Relaxed crystal structures

HfTa2ZnC2 (P63/mmc), relaxed in r2SCAN:
{"group": "P6_3/mmc", "cell": {"a": 3.19, "c": 18.679}, "sites": [["Hf", "2a", 0, 0, 0], ["Ta", "4f", "1/3", "2/3", 0.135], ["Zn", "2b", 0, 0, 0.25], ["C", "4f", "1/3", "2/3", 0.5759]]}

Ti2TaAuC2 (P63/mmc), relaxed in r2SCAN:
{"group": "P6_3/mmc", "cell": {"a": 3.117, "c": 18.469}, "sites": [["Ta", "2a", 0, 0, 0], ["Ti", "4f", "1/3", "2/3", 0.1308], ["Au", "2b", 0, 0, 0.25], ["C", "4f", "1/3", "2/3", 0.5722]]}

Ti2TaZnC2 (P63/mmc), relaxed in r2SCAN:
{"group": "P6_3/mmc", "cell": {"a": 3.109, "c": 18.388}, "sites": [["Ta", "2a", 0, 0, 0], ["Ti", "4f", "1/3", "2/3", 0.1309], ["Zn", "2b", 0, 0, 0.25], ["C", "4f", "1/3", "2/3", 0.5728]]}

TaV2ZnC2 (P63/mmc), relaxed in r2SCAN:
{"group": "P6_3/mmc", "cell": {"a": 3.023, "c": 17.926}, "sites": [["Ta", "2a", 0, 0, 0], ["V", "4f", "1/3", "2/3", 0.1322], ["Zn", "2b", 0, 0, 0.25], ["C", "4f", "1/3", "2/3", 0.5768]]}

TiV2ZnC2 (P63/mmc), relaxed in r2SCAN:
{"group": "P6_3/mmc", "cell": {"a": 2.981, "c": 17.747}, "sites": [["Ti", "2a", 0, 0, 0], ["V", "4f", "1/3", "2/3", 0.1299], ["Zn", "2b", 0, 0, 0.25], ["C", "4f", "1/3", "2/3", 0.5748]]}

TiTa2ZnC2 (P63/mmc), relaxed in r2SCAN:
{"group": "P6_3/mmc", "cell": {"a": 3.133, "c": 18.301}, "sites": [["Ti", "2a", 0, 0, 0], ["Ta", "4f", "1/3", "2/3", 0.1306], ["Zn", "2b", 0, 0, 0.25], ["C", "4f", "1/3", "2/3", 0.5699]]}

TiV2ZnC2 (R-3m), relaxed in r2SCAN:
{"group": "R-3m", "cell": {"a": 2.979, "c": 53.284}, "sites": [["C", "3a", 0, 0, 0], ["C", "3b", 0, 0, 0.5], ["C", "6c", 0, 0, 0.1179], ["V", "6c", 0, 0, 0.3531], ["V", "6c", 0, 0, 0.4329], ["Zn", "6c", 0, 0, 0.7262], ["Ti", "6c", 0, 0, 0.8105]]}

TiV2ZnC2 (P-6m2), relaxed in r2SCAN:
{"group": "P-6m2", "cell": {"a": 2.985, "c": 17.775}, "sites": [["Zn", "1a", 0, 0, 0], ["Zn", "1b", 0, 0, 0.5], ["Ti", "2h", "1/3", "2/3", 0.1265], ["C", "2i", "2/3", "1/3", 0.1886], ["V", "2g", 0, 0, 0.2564], ["C", "2h", "1/3", "2/3", 0.326], ["V", "2i", "2/3", "1/3", 0.3799]]}
